Relaxed structures from a DFT study of these cases:
- (1-ethyl-1,4-cyclohexadiene)(ethylbenzene)ruthenium adsorbed on amorphous WO3 with 4.1 OH per nm² (a model of tungsten's native oxide)
- the reaction O-H* + Ru(PhEt)(Et-chd) → O-Ru(Et-chd)(PhEt·H)* (Ru(PhEt)(Et-chd) = (1-ethyl-1,4-cyclohexadiene)(ethylbenzene)ruthenium) on amorphous WO3 with 4.1 OH per nm² (a model of tungsten's native oxide)
- the reaction Ru(PhEt)(Et-chd) → Ru(PhEt)* + Et-chd (Ru(PhEt)(Et-chd) = (1-ethyl-1,4-cyclohexadiene)(ethylbenzene)ruthenium) on amorphous WO3 with 4.1 OH per nm² (a model of tungsten's native oxide)
- the reaction O-H* + Ru(PhEt)(Et-chd) → O-Ru(PhEt)(Et-chd·H)* (Ru(PhEt)(Et-chd) = (1-ethyl-1,4-cyclohexadiene)(ethylbenzene)ruthenium) on amorphous WO3 with 4.1 OH per nm² (a model of tungsten's native oxide)
- the reaction Ru(PhEt)(Et-chd) → C16H21Ru* + H* (by C-H scission; Ru(PhEt)(Et-chd) = (1-ethyl-1,4-cyclohexadiene)(ethylbenzene)ruthenium) on amorphous WO3 with 4.1 OH per nm² (a model of tungsten's native oxide)

They can include metastable forms and reference structures, such as a clean host or a free molecule. Learned potentials proposed many of the starting structures, and made any amorphous part.

A slab (C16H28O75RuW24), relaxed in r2SCAN+rVV10 with the first 41 atoms held:
144
Lattice="13 0 0 -6.5 11.2583 0 0 0 35" pbc="T T F"
O 9.265 6.312 6
O 4.03 7.802 6.834
O 5.082 1.396 6.901
O 6.802 7.093 6.996
W 8.525 6.497 7.505
O 9.619 2.319 7.848
W 5.19 7.299 7.954
O -4.59 11.031 8.09
O 8.461 4.839 8.161
O -3.351 7.589 8.39
W 5.209 1.922 8.495
O -0.436 8.037 8.542
O 4.078 3.421 8.591
O 6.772 2.964 8.651
O 0 2.267 8.779
O 4.562 5.848 8.786
O 1.914 5.646 9.039
W 8.707 3.062 9.056
O 5.324 8.605 9.173
O 6.236 0.538 9.312
O -2.498 9.728 9.434
O 3.776 1.086 9.534
O 7.17 6.813 9.628
W -1.751 8.041 9.59
W 3.144 4.679 9.686
W -3.952 10.958 9.659
O -5.116 9.355 10.006
O -2.032 6.262 10.066
O 8.383 1.628 10.191
O 9.856 3.882 10.182
O 2.038 3.284 10.321
W 0.402 2.379 10.408
O 1.269 0.734 10.642
O -0.513 4.042 10.75
W 6.707 8.163 10.662
W 7.045 0.512 11.014
O 11.819 1.503 11.228
O 2.555 7.682 11.188
O 1.342 10.29 11.179
O 3.686 5.254 11.292
O -0.996 8.367 11.286
O 5.686 9.836 11.318
W -1.924 4.934 11.442
O 5.277 7.295 11.649
O 5.376 0.178 11.749
O -3.505 10.398 11.786
O 9.233 5.722 12.042
O 7.742 7.881 12.213
W 5.127 11.237 12.225
W 3.582 7.017 12.349
O -1.005 6.113 12.44
O 7.234 1.672 12.52
O 3.261 1.703 12.626
O 3.473 10.949 12.726
O 10.643 3.739 12.785
W 3.885 0.154 12.94
O 0.653 2.848 12.881
W -0.722 8.161 13.167
W 8.738 6.8 13.366
O -2.718 7.681 13.427
O 0.995 8.676 13.35
O 2.398 5.992 13.494
O 3.577 8.429 13.575
O -1.391 9.69 13.665
O 6.132 11.207 13.672
O 4.678 5.833 14.14
O 7.263 5.863 14.084
O 5.305 0.911 14.255
W 6.802 1.877 14.334
O 8.622 2.891 14.328
O 6.08 3.461 14.427
W 2.42 9.764 14.418
O 1.443 11.251 14.427
O -3.741 10.938 14.509
W 0.729 3.252 14.563
O 10.947 1.755 14.653
W 10.155 3.702 14.687
O 9.7 5.451 14.66
O 2.613 3.489 14.781
O -0.9 4.059 14.816
O -0.577 7.15 14.82
O 8.216 8.213 14.868
H -1.38 6.627 14.98
W 3.11 5.301 15.126
H 0.498 5.819 15.348
O 3.972 10.453 15.332
O 0.434 1.761 15.502
O 1.113 5.067 15.524
W 6.115 5.456 15.512
W -4.665 9.829 15.604
W 11.762 0.496 15.655
O 1.834 8.978 15.838
H 2.335 7.553 16.15
O 6.699 10.469 16.122
O 7.15 1.771 16.232
O 4.46 4.675 16.233
O 2.89 6.729 16.259
O 6.132 6.933 16.345
O 10.143 3.47 16.544
H 7.7 1.061 16.579
H 7.322 3.507 16.643
O 7.209 4.483 16.652
H 10.558 2.741 17.044
H -3.174 7.237 16.978
O -3.742 9.662 17.026
H -0.829 6.413 17.068
O 11.329 1.046 17.222
H -0.363 9.576 17.213
H -0.17 3.503 17.575
H 9.439 5.624 17.607
C -2.974 6.538 17.789
C -1.487 6.283 17.919
H 1.466 8.204 18.233
C -0.317 9.446 18.287
H 1.029 5.537 18.44
H 1.247 3.056 18.539
C 0.261 3.525 18.579
H -2.146 10.519 18.685
C 0.719 8.66 18.867
C 0.344 4.969 19.079
C -1.008 5.621 19.062
C -3.268 7.186 19.124
C -1.314 9.982 19.12
H -0.378 2.912 19.219
H -3.992 7.99 19.185
Ru -1.193 7.766 19.478
H 10.29 4.397 19.729
H 0.757 4.987 20.092
C -2.064 5.222 20.079
C -2.813 6.525 20.274
C 0.799 8.501 20.273
C -1.292 9.71 20.513
H 1.612 7.923 20.698
H -1.59 4.901 21.01
C -0.205 9.01 21.12
H -2.102 10.076 21.133
H -3.196 6.792 21.251
C -0.123 8.843 22.613
H -1.423 7.135 22.858
H 0.784 8.283 22.85
H -2.257 8.678 23.019
H 0.001 9.837 23.059
C -1.328 8.151 23.242
H -1.222 8.106 24.327

A slab (C16H28O75RuW24), relaxed in r2SCAN+rVV10 with the first 41 atoms held:
144
Lattice="13 0 0 -6.5 11.2583 0 0 0 35" pbc="T T F"
O 9.265 6.312 6
O 4.03 7.802 6.834
O 5.082 1.396 6.901
O 6.802 7.093 6.996
W 8.525 6.497 7.505
O 9.619 2.319 7.848
W 5.19 7.299 7.954
O -4.59 11.031 8.09
O 8.461 4.839 8.161
O -3.351 7.589 8.39
W 5.209 1.922 8.495
O -0.436 8.037 8.542
O 4.078 3.421 8.591
O 6.772 2.964 8.651
O 0 2.267 8.779
O 4.562 5.848 8.786
O 1.914 5.646 9.039
W 8.707 3.062 9.056
O 5.324 8.605 9.173
O 6.236 0.538 9.312
O -2.498 9.728 9.434
O 3.776 1.086 9.534
O 7.17 6.813 9.628
W -1.751 8.041 9.59
W 3.144 4.679 9.686
W -3.952 10.958 9.659
O -5.116 9.355 10.006
O -2.032 6.262 10.066
O 8.383 1.628 10.191
O 9.856 3.882 10.182
O 2.038 3.284 10.321
W 0.402 2.379 10.408
O 1.269 0.734 10.642
O -0.513 4.042 10.75
W 6.707 8.163 10.662
W 7.045 0.512 11.014
O 11.819 1.503 11.228
O 2.555 7.682 11.188
O 1.342 10.29 11.179
O 3.686 5.254 11.292
O -0.996 8.367 11.286
O 5.687 9.834 11.326
W -1.925 4.935 11.441
O 5.278 7.29 11.644
O 5.378 0.183 11.758
O -3.502 10.395 11.797
O 9.235 5.724 12.035
O 7.744 7.881 12.206
W 5.13 11.24 12.227
W 3.584 7.02 12.35
O -1.003 6.114 12.435
O 7.25 1.666 12.521
O 3.258 1.686 12.661
O 3.474 10.964 12.727
O 10.64 3.743 12.784
O 0.652 2.843 12.873
W 3.891 0.137 12.959
W -0.713 8.154 13.168
W 8.741 6.802 13.36
O -2.719 7.687 13.425
O 1.002 8.674 13.352
O 2.4 6.001 13.499
O 3.594 8.439 13.563
O -1.379 9.686 13.673
O 6.134 11.224 13.674
O 4.68 5.835 14.134
O 7.266 5.856 14.073
O 5.319 0.909 14.27
W 6.811 1.884 14.331
O 8.628 2.906 14.332
O 6.085 3.465 14.409
W 2.431 9.766 14.417
O -3.711 10.912 14.547
O 1.441 11.248 14.45
W 0.73 3.26 14.553
O 10.949 1.774 14.659
W 10.16 3.717 14.691
O 9.705 5.468 14.658
O 2.615 3.491 14.763
O -0.893 4.078 14.798
O -0.572 7.131 14.808
O 8.183 8.21 14.841
H -1.369 6.603 14.973
W 3.117 5.301 15.126
O 3.982 10.469 15.332
H 0.505 5.817 15.382
O 0.437 1.781 15.51
O 1.122 5.062 15.536
W 6.12 5.457 15.501
W -4.681 9.806 15.612
W 11.762 0.513 15.659
O 1.888 8.954 15.833
O 6.697 10.483 16.121
O 7.158 1.805 16.23
O 4.474 4.652 16.218
H 2.373 7.551 16.195
O 2.914 6.712 16.272
O 6.122 6.935 16.332
O 10.162 3.499 16.546
H 7.636 1.044 16.581
H 7.355 3.521 16.629
O 7.219 4.495 16.646
H -0.528 10.888 16.709
H 10.569 2.765 17.045
H -1.656 8.715 16.974
H 4.005 1.999 17.112
H -0.007 8.092 17.127
O -3.804 9.585 17.055
O 11.334 1.064 17.228
H 2.622 0.947 17.423
H 1.876 3.322 17.422
C -0.733 8.808 17.543
C -0.231 10.232 17.52
H -1.916 6.281 17.79
C 3.267 1.709 17.866
H 7.929 0.185 18.3
C 2.427 2.923 18.273
C 0.838 10.535 18.387
H 3.059 3.72 18.669
H 1.894 8.627 18.662
H 5.699 2.399 18.879
C -1.964 6.282 18.882
H 1.698 2.651 19.039
H -3.075 8.12 19.024
C -0.995 8.583 19.019
C 3.947 1.148 19.078
H -2.804 5.646 19.167
C 1.361 9.4 19.242
H -1.043 5.831 19.258
C -2.143 7.706 19.421
C 5.195 1.672 19.507
Ru -1.021 10.748 19.472
H -4.056 10.908 19.489
C 3.353 0.122 19.843
C 0.074 8.901 19.873
H 2.045 9.777 20.004
H -2.228 7.686 20.513
C 5.773 1.288 20.753
H 0.071 8.558 20.903
H 6.706 1.731 21.077
C -2.539 10.942 21.053
C 5.133 0.315 21.541
H -2.986 10.131 21.614
H -0.919 11.243 22.47

A slab (C16H28O75RuW24), relaxed in r2SCAN+rVV10 with the first 41 atoms held:
144
Lattice="13 0 0 -6.5 11.2583 0 0 0 35" pbc="T T F"
O 9.265 6.312 6
O 4.03 7.802 6.834
O 5.082 1.396 6.901
O 6.802 7.093 6.996
W 8.525 6.497 7.505
O 9.619 2.319 7.848
W 5.19 7.299 7.954
O -4.59 11.031 8.09
O 8.461 4.839 8.161
O -3.351 7.589 8.39
W 5.209 1.922 8.495
O -0.436 8.037 8.542
O 4.078 3.421 8.591
O 6.772 2.964 8.651
O 0 2.267 8.779
O 4.562 5.848 8.786
O 1.914 5.646 9.039
W 8.707 3.062 9.056
O 5.324 8.605 9.173
O 6.236 0.538 9.312
O -2.498 9.728 9.434
O 3.776 1.086 9.534
O 7.17 6.813 9.628
W -1.751 8.041 9.59
W 3.144 4.679 9.686
W -3.952 10.958 9.659
O -5.116 9.355 10.006
O -2.032 6.262 10.066
O 8.383 1.628 10.191
O 9.856 3.882 10.182
O 2.038 3.284 10.321
W 0.402 2.379 10.408
O 1.269 0.734 10.642
O -0.513 4.042 10.75
W 6.707 8.163 10.662
W 7.045 0.512 11.014
O 11.819 1.503 11.228
O 2.555 7.682 11.188
O 1.342 10.29 11.179
O 3.686 5.254 11.292
O -0.996 8.367 11.286
O 5.69 9.837 11.316
W -1.921 4.935 11.434
O 5.274 7.301 11.655
O 5.374 0.179 11.753
O -3.508 10.387 11.78
O 9.225 5.715 12.038
O 7.736 7.889 12.229
W 5.131 11.238 12.222
W 3.58 7.011 12.348
O -1.005 6.112 12.441
O 7.215 1.693 12.513
O 3.25 1.688 12.652
O 3.479 10.947 12.72
O 10.642 3.736 12.782
W 3.889 0.137 12.934
O 0.642 2.871 12.87
W -0.728 8.154 13.168
W 8.736 6.792 13.361
O -2.724 7.681 13.415
O 0.993 8.676 13.355
O 2.391 5.993 13.501
O 3.566 8.422 13.584
O -1.396 9.687 13.665
O 6.142 11.21 13.671
O 4.672 5.83 14.143
O 7.249 5.865 14.081
O 5.299 0.904 14.282
W 6.798 1.867 14.328
O 8.612 2.888 14.309
W 2.403 9.751 14.418
O 1.445 11.256 14.409
O 6.073 3.45 14.453
O -3.749 10.895 14.499
O 10.946 1.748 14.637
W 0.716 3.275 14.552
W 10.144 3.698 14.667
O 9.685 5.446 14.655
O 2.602 3.5 14.775
O -0.912 4.07 14.823
O -0.576 7.16 14.822
O 8.259 8.162 14.937
H -1.379 6.659 15.036
W 3.102 5.312 15.135
O 3.976 10.453 15.332
H 0.49 5.821 15.399
O 0.441 1.778 15.486
W 6.109 5.455 15.511
W 11.767 0.486 15.623
O 1.108 5.068 15.552
W -4.639 9.798 15.618
O 1.825 9.005 15.859
O 6.737 10.461 16.096
O 7.189 1.763 16.231
O 4.455 4.675 16.239
H 2.32 7.561 16.208
O 2.894 6.747 16.252
O 6.123 6.927 16.354
H 7.819 1.092 16.516
H 2.716 1.711 16.452
O 10.12 3.44 16.524
H 7.376 3.523 16.612
O 7.222 4.492 16.651
H 10.587 2.743 17.023
H -2.173 5.732 17.012
O -3.685 9.731 17.074
O 11.387 1.045 17.207
H 5.066 1.665 17.212
H -0.704 6.692 17.239
C 2.917 1.618 17.512
C -1.539 6.213 17.76
C 4.265 1.585 17.937
H 0.815 1.561 18.08
H -0.381 4.412 18.128
H 8.821 6.33 18.217
H -1.017 8.903 18.153
C 1.84 1.529 18.428
C -2.33 7.269 18.478
C -3.649 7.177 18.649
C -0.984 5.131 18.69
Ru -3.3 10.973 18.688
H 7.685 8.507 18.799
H 6.593 0.766 18.99
H 6.493 3.281 19.045
C -1.525 8.421 19.002
H -1.801 4.592 19.174
C 4.57 1.329 19.293
C -4.48 8.154 19.42
H -0.35 5.558 19.469
H -0.701 8.033 19.619
C 5.998 1.284 19.747
C 2.132 1.259 19.782
C -2.304 9.422 19.816
C 6.549 2.696 19.965
C -3.699 9.305 20.011
C 3.488 1.171 20.215
H 8.027 7.622 20.247
H 7.593 2.659 20.281
H 1.329 1.111 20.494
H -1.728 9.923 20.59
H 6.075 0.704 20.67
H 5.978 3.224 20.731
H -4.119 9.719 20.925
H 3.707 0.934 21.251

A slab (C16H28O75RuW24), relaxed in r2SCAN+rVV10 with the first 41 atoms held:
144
Lattice="13 0 0 -6.5 11.2583 0 0 0 35" pbc="T T F"
O 9.265 6.312 6
O 4.03 7.802 6.834
O 5.082 1.396 6.901
O 6.802 7.093 6.996
W 8.525 6.497 7.505
O 9.619 2.319 7.848
W 5.19 7.299 7.954
O -4.59 11.031 8.09
O 8.461 4.839 8.161
O -3.351 7.589 8.39
W 5.209 1.922 8.495
O -0.436 8.037 8.542
O 4.078 3.421 8.591
O 6.772 2.964 8.651
O 0 2.267 8.779
O 4.562 5.848 8.786
O 1.914 5.646 9.039
W 8.707 3.062 9.056
O 5.324 8.605 9.173
O 6.236 0.538 9.312
O -2.498 9.728 9.434
O 3.776 1.086 9.534
O 7.17 6.813 9.628
W -1.751 8.041 9.59
W 3.144 4.679 9.686
W -3.952 10.958 9.659
O -5.116 9.355 10.006
O -2.032 6.262 10.066
O 8.383 1.628 10.191
O 9.856 3.882 10.182
O 2.038 3.284 10.321
W 0.402 2.379 10.408
O 1.269 0.734 10.642
O -0.513 4.042 10.75
W 6.707 8.163 10.662
W 7.045 0.512 11.014
O 11.819 1.503 11.228
O 2.555 7.682 11.188
O 1.342 10.29 11.179
O 3.686 5.254 11.292
O -0.996 8.367 11.286
O 5.674 9.841 11.303
W -1.922 4.939 11.433
O 5.266 7.305 11.644
O 5.391 0.154 11.769
O -3.491 10.373 11.794
O 9.232 5.714 12.025
O 7.741 7.879 12.206
W 5.122 11.239 12.217
O -0.999 6.112 12.428
W 3.576 7.027 12.365
O 7.251 1.676 12.52
O 3.26 1.671 12.596
O 3.459 10.977 12.72
O 0.574 2.704 12.824
O 10.648 3.735 12.776
W 3.889 0.135 12.948
W -0.707 8.176 13.168
O 1.02 8.796 13.281
W 8.763 6.804 13.352
O -2.71 7.7 13.354
O 2.319 6.073 13.532
O 3.599 8.464 13.553
O -1.376 9.68 13.743
O 6.134 11.184 13.658
O 4.628 5.843 14.093
O 7.258 5.888 14.065
O 5.305 0.941 14.254
W 6.802 1.903 14.329
W 2.382 9.794 14.348
O 8.668 2.893 14.384
O 6.103 3.498 14.369
O 2.573 3.563 14.401
O 7.936 0.043 14.455
W 0.726 3.188 14.491
O -3.73 10.937 14.525
O 11.053 1.82 14.624
O 9.708 5.456 14.626
W 10.2 3.719 14.668
O -0.772 4.218 14.714
H -0.709 6.197 14.7
O -0.489 7.148 14.728
O 8.244 8.207 14.856
W 3.043 5.283 15.099
O 3.961 10.511 15.308
W 6.068 5.501 15.445
O 0.507 1.726 15.478
W 11.774 0.489 15.633
W -4.665 9.818 15.604
O 1.85 8.998 15.785
O 1.322 4.619 16.002
H 2.271 7.593 16.076
O 6.689 10.451 16.105
O 7.095 1.847 16.237
O 4.408 4.652 16.153
O 2.762 6.724 16.19
O 6.036 6.984 16.269
O 10.319 3.542 16.524
H 0.727 5.227 16.466
H 7.219 3.565 16.649
O 7.122 4.544 16.636
H 7.574 1.126 16.659
H 0.05 10.308 16.828
H -2.212 7.197 16.862
H 10.681 2.774 17.01
O -3.767 9.645 17.039
H 0.237 7.067 17.104
O 11.365 1.071 17.197
H -2.235 5.664 17.748
C -1.893 6.712 17.785
C 0.017 10.326 17.911
C -0.392 6.863 17.967
H -2.039 10.981 18.016
H 2.025 9.536 18.16
H 1.734 4.354 18.487
C -1.16 10.698 18.579
H 2.214 6.829 18.661
C 1.133 9.873 18.671
H -3.315 8.062 18.901
C -2.412 7.471 18.987
C 0.171 6.549 19.22
Ru -0.58 8.618 19.242
C 1.993 4.825 19.437
C 1.639 6.315 19.435
H 3.063 4.683 19.597
C -1.233 10.574 19.991
H -1.215 5.057 20.063
C 1.09 9.872 20.09
H 1.459 4.294 20.229
C -1.858 7.154 20.238
C -0.811 6.063 20.274
H 1.934 6.748 20.398
H -2.172 10.78 20.492
H 1.96 9.536 20.64
C -0.098 10.201 20.774
H -0.321 6.021 21.249
H -2.337 7.479 21.155
C -0.207 10.159 22.273
H 0.37 8.092 22.522
H -1.262 10.037 22.531
H 0.087 11.14 22.668
H 1.686 9.229 22.828
C 0.614 9.068 22.948
H 0.407 9.04 24.018

A slab (C16H28O75RuW24), relaxed in r2SCAN+rVV10 with the first 41 atoms held:
144
Lattice="13 0 0 -6.5 11.2583 0 0 0 35" pbc="T T F"
O 9.265 6.312 6
O 4.03 7.802 6.834
O 5.082 1.396 6.901
O 6.802 7.093 6.996
W 8.525 6.497 7.505
O 9.619 2.319 7.848
W 5.19 7.299 7.954
O -4.59 11.031 8.09
O 8.461 4.839 8.161
O -3.351 7.589 8.39
W 5.209 1.922 8.495
O -0.436 8.037 8.542
O 4.078 3.421 8.591
O 6.772 2.964 8.651
O 0 2.267 8.779
O 4.562 5.848 8.786
O 1.914 5.646 9.039
W 8.707 3.062 9.056
O 5.324 8.605 9.173
O 6.236 0.538 9.312
O -2.498 9.728 9.434
O 3.776 1.086 9.534
O 7.17 6.813 9.628
W -1.751 8.041 9.59
W 3.144 4.679 9.686
W -3.952 10.958 9.659
O -5.116 9.355 10.006
O -2.032 6.262 10.066
O 8.383 1.628 10.191
O 9.856 3.882 10.182
O 2.038 3.284 10.321
W 0.402 2.379 10.408
O 1.269 0.734 10.642
O -0.513 4.042 10.75
W 6.707 8.163 10.662
W 7.045 0.512 11.014
O 11.819 1.503 11.228
O 2.555 7.682 11.188
O 1.342 10.29 11.179
O 3.686 5.254 11.292
O -0.996 8.367 11.286
O 5.687 9.837 11.323
W -1.923 4.933 11.434
O 5.277 7.298 11.652
O 5.38 0.178 11.767
O -3.499 10.381 11.808
O 9.238 5.714 12.041
O 7.744 7.878 12.212
W 5.13 11.241 12.224
W 3.584 7.011 12.344
O -1 6.113 12.434
O 7.241 1.691 12.508
O 3.243 1.664 12.685
O 3.476 10.958 12.728
O 10.654 3.738 12.789
O 0.662 2.86 12.877
W 3.894 0.121 12.969
W -0.71 8.143 13.158
O 1.001 8.662 13.34
W 8.743 6.801 13.359
O -2.716 7.686 13.417
O 2.401 6.004 13.52
O 3.581 8.433 13.571
O -1.363 9.674 13.694
O 6.142 11.219 13.672
O 7.273 5.856 14.085
O 4.686 5.845 14.15
O 5.328 0.921 14.263
W 6.82 1.899 14.318
O 8.634 2.904 14.333
O 6.09 3.479 14.421
W 2.432 9.768 14.41
O 1.432 11.247 14.421
O 10.962 1.764 14.648
W 0.747 3.261 14.559
O -3.677 10.885 14.581
W 10.172 3.712 14.682
O 9.719 5.461 14.664
O 2.631 3.502 14.771
O -0.88 4.071 14.812
O -0.569 7.102 14.804
H -1.349 6.532 14.914
O 8.212 8.188 14.864
W 3.12 5.311 15.14
O 3.969 10.476 15.347
H 0.513 5.803 15.406
O 0.463 1.768 15.494
W 6.126 5.467 15.512
W 11.786 0.503 15.637
O 1.131 5.053 15.574
W -4.663 9.784 15.637
O 1.841 8.965 15.82
O 6.699 10.455 16.104
H -0.73 10.837 16.102
O 7.157 1.784 16.221
O 4.477 4.677 16.24
H 2.335 7.545 16.18
O 2.903 6.73 16.289
O 6.135 6.946 16.345
O 10.172 3.473 16.544
H -0.62 8.398 16.515
H 7.554 0.984 16.589
H 7.366 3.532 16.633
O 7.229 4.503 16.658
H 10.608 2.734 17.013
O -3.821 9.559 17.099
C -0.922 10.453 17.096
O 11.405 1.073 17.215
H -2.656 6.688 17.275
C -0.874 9.069 17.325
H 9.097 0.379 17.594
H 3.492 9.317 17.595
H 5.363 1.147 17.997
C 5.336 0.079 18.167
H -0.328 6.603 18.232
C -2.483 6.46 18.33
H -2.499 5.376 18.44
C 2.47 11.008 18.47
C -1.129 8.535 18.615
C 3.266 9.725 18.578
H 7.677 2.084 18.744
C -1.15 7.047 18.803
Ru 0.539 10.03 18.8
H -3.319 6.883 18.89
H 2.229 7.78 19.097
H 4.223 9.867 19.108
C 2.299 8.837 19.329
H 10.032 2.494 19.534
C -1.45 10.82 19.461
C 8.41 0.291 19.638
C 8.008 1.734 19.725
C -1.464 9.428 19.664
H -0.979 6.802 19.855
C 9.177 2.6 20.205
H 8.891 3.653 20.231
H 4.845 0.236 20.283
H 7.161 1.848 20.409
C 1.734 9.363 20.499
H -1.656 9.03 20.654
C 2.152 10.757 20.913
H 9.5 2.31 21.207
H 1.219 8.722 21.204
H 3.197 10.813 21.262
H 1.513 11.133 21.715

A slab (H6O75W24), relaxed in r2SCAN+rVV10 with the first 41 atoms held:
105
Lattice="13 0 0 -6.5 11.2583 0 0 0 35" pbc="T T F"
O 9.265 6.312 6
O 4.03 7.802 6.834
O 5.082 1.396 6.901
O 6.802 7.093 6.996
W 8.525 6.497 7.505
O 9.619 2.319 7.848
W 5.19 7.299 7.954
O -4.59 11.031 8.09
O 8.461 4.839 8.161
O -3.351 7.589 8.39
W 5.209 1.922 8.495
O -0.436 8.037 8.542
O 4.078 3.421 8.591
O 6.772 2.964 8.651
O 0 2.267 8.779
O 4.562 5.848 8.786
O 1.914 5.646 9.039
W 8.707 3.062 9.056
O 5.324 8.605 9.173
O 6.236 0.538 9.312
O -2.498 9.728 9.434
O 3.776 1.086 9.534
O 7.17 6.813 9.628
W -1.751 8.041 9.59
W 3.144 4.679 9.686
W -3.952 10.958 9.659
O -5.116 9.355 10.006
O -2.032 6.262 10.066
O 8.383 1.628 10.191
O 9.856 3.882 10.182
O 2.038 3.284 10.321
W 0.402 2.379 10.408
O 1.269 0.734 10.642
O -0.513 4.042 10.75
W 6.707 8.163 10.662
W 7.045 0.512 11.014
O 11.819 1.503 11.228
O 2.555 7.682 11.188
O 1.342 10.29 11.179
O 3.686 5.254 11.292
O -0.996 8.367 11.286
O 5.696 9.832 11.317
W -1.934 4.934 11.449
O 5.278 7.293 11.639
O 5.366 0.178 11.724
O -3.503 10.397 11.769
O 9.24 5.739 12.024
O 7.758 7.894 12.192
W 5.139 11.234 12.226
O -1.01 6.105 12.442
W 3.58 7.028 12.36
O 7.235 1.649 12.526
O 3.234 1.699 12.601
O 3.49 10.948 12.718
O 10.611 3.738 12.773
W 3.88 0.162 12.93
O 0.643 2.828 12.855
W -0.714 8.156 13.177
W 8.738 6.806 13.359
O -2.713 7.679 13.441
O 1.008 8.646 13.362
O 2.361 5.999 13.461
O 3.595 8.43 13.579
O -1.372 9.695 13.647
O 6.138 11.212 13.675
O 7.215 5.886 14
O 4.646 5.834 14.07
O 5.288 0.933 14.203
W 6.807 1.867 14.367
O 8.634 2.839 14.363
W 2.417 9.75 14.438
O 1.435 11.216 14.372
W 0.717 3.261 14.535
O 6.112 3.47 14.453
O -3.728 10.92 14.499
O 9.651 5.436 14.639
O 10.961 1.77 14.66
O 2.605 3.504 14.719
W 10.148 3.693 14.698
O -0.905 4.085 14.761
O -0.574 7.164 14.837
O 8.184 8.204 14.835
H -1.388 6.682 15.047
W 3.096 5.307 15.088
O 3.974 10.464 15.335
W 6.104 5.452 15.446
H 0.493 5.808 15.402
O 0.435 1.79 15.497
O 1.115 5.056 15.537
W -4.661 9.813 15.595
W 11.768 0.5 15.663
O 1.819 9.006 15.869
O 6.716 10.489 16.124
O 7.087 1.569 16.202
O 4.471 4.681 16.179
O 2.903 6.751 16.188
H 2.311 7.552 16.212
O 6.091 6.929 16.277
H 7.39 0.717 16.534
O 7.338 4.539 16.516
O 10.195 3.523 16.552
O -3.736 9.594 16.999
H 10.549 2.768 17.06
O 11.34 1.061 17.223
H 7.787 4.917 17.279

A slab (C8H16O75RuW24), relaxed in r2SCAN+rVV10 with the first 41 atoms held:
124
Lattice="13 0 0 -6.5 11.2583 0 0 0 35" pbc="T T F"
O 9.265 6.312 6
O 4.03 7.802 6.834
O 5.083 1.396 6.901
O 6.802 7.093 6.996
W 8.525 6.497 7.505
O 9.619 2.319 7.848
W 5.19 7.299 7.954
O -4.59 11.031 8.09
O 8.461 4.839 8.161
O -3.351 7.589 8.39
W 5.209 1.922 8.495
O -0.436 8.037 8.541
O 4.078 3.421 8.591
O 6.772 2.964 8.651
O 0 2.267 8.779
O 4.562 5.848 8.786
O 1.914 5.646 9.039
W 8.707 3.062 9.056
O 5.324 8.605 9.173
O 6.236 0.538 9.312
O -2.498 9.727 9.434
O 3.776 1.086 9.534
O 7.17 6.813 9.628
W -1.751 8.041 9.59
W 3.143 4.679 9.686
W -3.952 10.958 9.659
O -5.116 9.355 10.006
O -2.032 6.262 10.066
O 8.383 1.628 10.191
O 9.856 3.882 10.182
O 2.038 3.284 10.321
W 0.402 2.379 10.408
O 1.269 0.734 10.642
W 6.707 8.163 10.662
O -0.513 4.042 10.75
W 7.045 0.512 11.014
O 11.819 1.503 11.228
O 2.555 7.682 11.188
O 1.342 10.29 11.179
O 3.686 5.254 11.291
O -0.996 8.367 11.286
W -1.928 4.976 11.418
O 5.702 9.845 11.36
O 5.367 0.138 11.737
O 5.281 7.31 11.674
O -3.528 10.382 11.771
O 9.315 5.641 12.109
O 7.782 7.805 12.192
W 3.584 6.991 12.328
W 5.139 11.248 12.257
O -0.983 6.112 12.444
O 7.168 1.663 12.522
O 3.268 1.707 12.597
O 10.705 3.697 12.82
O 3.486 10.948 12.754
W 3.873 0.147 12.906
O 0.595 2.935 13.033
W -0.744 8.131 13.179
W 8.722 6.758 13.398
O 0.955 8.667 13.372
O 2.431 5.965 13.55
O -2.701 7.563 13.546
O 3.529 8.387 13.612
O -1.463 9.644 13.663
O 6.13 11.223 13.726
O 7.26 5.762 14.064
O 8.602 2.744 14.237
O 4.705 5.793 14.176
O 5.258 0.856 14.278
W 6.8 1.746 14.365
O -3.812 10.953 14.443
O 1.396 11.216 14.428
W 10.174 3.487 14.538
W 2.433 9.72 14.451
O 6.112 3.367 14.564
O 10.935 1.698 14.708
W 0.692 3.261 14.72
O -0.549 7.094 14.846
O 8.181 8.199 14.867
O 2.587 3.473 14.962
O 9.642 5.257 14.979
H -1.336 6.535 14.952
O -0.958 3.983 15.096
W 3.107 5.293 15.165
H 0.5 5.898 15.3
O 3.953 10.463 15.377
O 1.093 5.129 15.547
W 6.118 5.33 15.479
O 0.434 1.715 15.598
W -4.676 9.832 15.56
W 11.8 0.432 15.734
O 1.861 8.944 15.88
H 2.394 7.529 16.236
O 6.678 10.376 16.165
O 7.195 1.697 16.267
O 4.506 4.643 16.275
O 2.944 6.695 16.335
O 6.267 6.76 16.395
H 7.827 1.038 16.571
O 9.829 3.212 16.57
H 7.467 3.4 16.553
O 7.429 4.39 16.619
H -2.516 7.805 16.816
O -3.705 9.725 16.96
H 10.445 2.654 17.074
Ru 9.398 5.112 17.16
O 11.382 1.004 17.3
H -0.834 6.032 17.371
C -2.753 7.054 17.558
H 8.213 7.745 17.821
C -1.796 6.049 17.867
C -4.044 7.024 18.125
C -2.175 4.997 18.732
H 6.488 6.295 18.747
H -1.503 4.156 18.87
C 8.568 5.953 18.977
C 9.521 4.948 19.298
C 7.163 5.856 19.482
H 6.888 4.805 19.592
H 9.214 4.085 19.876
H 7.287 7.641 20.718
C 7.032 6.586 20.823
H 6.006 6.52 21.186
H 7.69 6.151 21.577
